Relaxed crystal structures

Zr5BSb3 (P63/mcm), relaxed in r2SCAN:
{"group": "P6_3/mcm", "cell": {"a": 8.492, "c": 5.789}, "sites": [["Zr", "4d", "1/3", "2/3", 0], ["Zr", "6g", 0.2334, 0, 0.25], ["B", "2b", 0, 0, 0], ["Sb", "6g", 0.601, 0, 0.25]]}

W3Si5B (Cmcm), relaxed in r2SCAN:
{"group": "Cmcm", "cell": {"a": 3.194, "b": 44.383, "c": 3.197}, "sites": [["B", "4c", 0, 0.0097, 0.25], ["W", "4c", 0, 0.4699, 0.25], ["Si", "4c", 0, 0.0598, 0.25], ["Si", "4c", 0, 0.4112, 0.25], ["W", "4c", 0, 0.1178, 0.25], ["Si", "4c", 0, 0.3528, 0.25], ["Si", "4c", 0, 0.177, 0.25], ["W", "4c", 0, 0.2941, 0.25], ["Si", "4c", 0, 0.2351, 0.25]]}

W3Al5B (Cmcm), relaxed in r2SCAN:
{"group": "Cmcm", "cell": {"a": 3.46, "b": 48.94, "c": 2.96}, "sites": [["B", "4c", 0, 0.0099, 0.25], ["W", "4c", 0, 0.4751, 0.25], ["Al", "4c", 0, 0.0572, 0.25], ["Al", "4c", 0, 0.4139, 0.25], ["W", "4c", 0, 0.1151, 0.25], ["Al", "4c", 0, 0.3551, 0.25], ["Al", "4c", 0, 0.1753, 0.25], ["W", "4c", 0, 0.2949, 0.25], ["Al", "4c", 0, 0.2347, 0.25]]}

WAl2 (Immm), relaxed in r2SCAN:
{"group": "Immm", "cell": {"a": 3.688, "b": 8.603, "c": 2.852}, "sites": [["W", "2a", 0, 0, 0], ["Al", "4g", 0, 0.3343, 0]]}

Mo3Si5B (Cmcm), relaxed in r2SCAN:
{"group": "Cmcm", "cell": {"a": 3.186, "b": 44.421, "c": 3.188}, "sites": [["B", "4c", 0, 0.0096, 0.25], ["Mo", "4c", 0, 0.4701, 0.25], ["Si", "4c", 0, 0.0596, 0.25], ["Si", "4c", 0, 0.4112, 0.25], ["Mo", "4c", 0, 0.1177, 0.25], ["Si", "4c", 0, 0.353, 0.25], ["Si", "4c", 0, 0.177, 0.25], ["Mo", "4c", 0, 0.2941, 0.25], ["Si", "4c", 0, 0.235, 0.25]]}

Tc3Al5B (Cmcm), relaxed in r2SCAN:
{"group": "Cmcm", "cell": {"a": 3.104, "b": 48.054, "c": 3.183}, "sites": [["B", "4c", 0, 0.0098, 0.25], ["Tc", "4c", 0, 0.4743, 0.25], ["Al", "4c", 0, 0.0581, 0.25], ["Al", "4c", 0, 0.4111, 0.25], ["Tc", "4c", 0, 0.1153, 0.25], ["Al", "4c", 0, 0.3559, 0.25], ["Al", "4c", 0, 0.1768, 0.25], ["Tc", "4c", 0, 0.2948, 0.25], ["Al", "4c", 0, 0.2332, 0.25]]}

Ru8Al16H (Pmm2), no spin, relaxed in r2SCAN:
{"group": "Pmm2", "cell": {"a": 6.267, "b": 6.307, "c": 8.424}, "sites": [["Ru", "2e", 0.2501, 0, 0], ["Ru", "2f", 0.2507, 0.5, -0.0026], ["Ru", "2g", 0, 0.2507, 0.4967], ["Ru", "2h", 0.5, 0.2486, 0.5018], ["Al", "2g", 0, 0.2748, 0.1662], ["Al", "2h", 0.5, 0.2494, 0.1576], ["Al", "2g", 0, 0.2527, 0.8383], ["Al", "2h", 0.5, 0.2493, 0.8373], ["Al", "2e", 0.2507, 0, 0.3398], ["Al", "2f", 0.261, 0.5, 0.3449], ["Al", "2e", 0.2473, 0, 0.6582], ["Al", "2f", 0.2491, 0.5, 0.659], ["H", "1a", 0, 0, 0.0928]]}

Cr3Si5B (Cmcm), relaxed in r2SCAN:
{"group": "Cmcm", "cell": {"a": 3.043, "b": 42.261, "c": 3.068}, "sites": [["B", "4c", 0, 0.0098, 0.25], ["Cr", "4c", 0, 0.4714, 0.25], ["Si", "4c", 0, 0.0587, 0.25], ["Si", "4c", 0, 0.4113, 0.25], ["Cr", "4c", 0, 0.1174, 0.25], ["Si", "4c", 0, 0.3537, 0.25], ["Si", "4c", 0, 0.1771, 0.25], ["Cr", "4c", 0, 0.2942, 0.25], ["Si", "4c", 0, 0.2346, 0.25]]}

Cr3Si5B (Cmcm), relaxed in PBEsol:
{"group": "Cmcm", "cell": {"a": 3.027, "b": 42.332, "c": 3.05}, "sites": [["B", "4c", 0, 0.0097, 0.25], ["Cr", "4c", 0, 0.4713, 0.25], ["Si", "4c", 0, 0.0587, 0.25], ["Si", "4c", 0, 0.4113, 0.25], ["Cr", "4c", 0, 0.1172, 0.25], ["Si", "4c", 0, 0.3538, 0.25], ["Si", "4c", 0, 0.1771, 0.25], ["Cr", "4c", 0, 0.2943, 0.25], ["Si", "4c", 0, 0.2346, 0.25]]}

Cr3Si5B (Pmmm), relaxed in r2SCAN:
{"group": "Pmmm", "cell": {"a": 3.041, "b": 3.045, "c": 42.467}, "sites": [["Cr", "1a", 0, 0, 0], ["B", "2t", 0.5, 0.5, 0.0202], ["B", "2s", 0.5, 0, 0.0402], ["Cr", "2r", 0, 0.5, 0.0597], ["Si", "2s", 0.5, 0, 0.0892], ["Si", "2r", 0, 0.5, 0.1192], ["Cr", "2s", 0.5, 0, 0.1476], ["Si", "2r", 0, 0.5, 0.1765], ["Si", "2s", 0.5, 0, 0.2073], ["Cr", "2r", 0, 0.5, 0.2357], ["Si", "2s", 0.5, 0, 0.2645], ["Si", "2r", 0, 0.5, 0.2953], ["Cr", "2s", 0.5, 0, 0.3238], ["Si", "2r", 0, 0.5, 0.3525], ["Si", "2s", 0.5, 0, 0.3834], ["Cr", "2r", 0, 0.5, 0.4119], ["Si", "2s", 0.5, 0, 0.4406], ["Si", "2r", 0, 0.5, 0.4714], ["Cr", "1d", 0.5, 0, 0.5]]}

Cr3Si5B (C2), relaxed in r2SCAN:
{"group": "C2", "cell": {"a": 4.327, "b": 7.505, "c": 6.09, "beta": 90.43}, "sites": [["Cr", "2a", 0, 0, 0], ["Cr", "4c", 0.2486, 0.2508, 0.6729], ["Si", "2a", 0, 0.6588, 0], ["Si", "4c", 0.2339, 0.4102, 0.3127], ["Si", "4c", 0.2473, 0.0784, 0.3394], ["B", "2a", 0, 0.3358, 0]]}
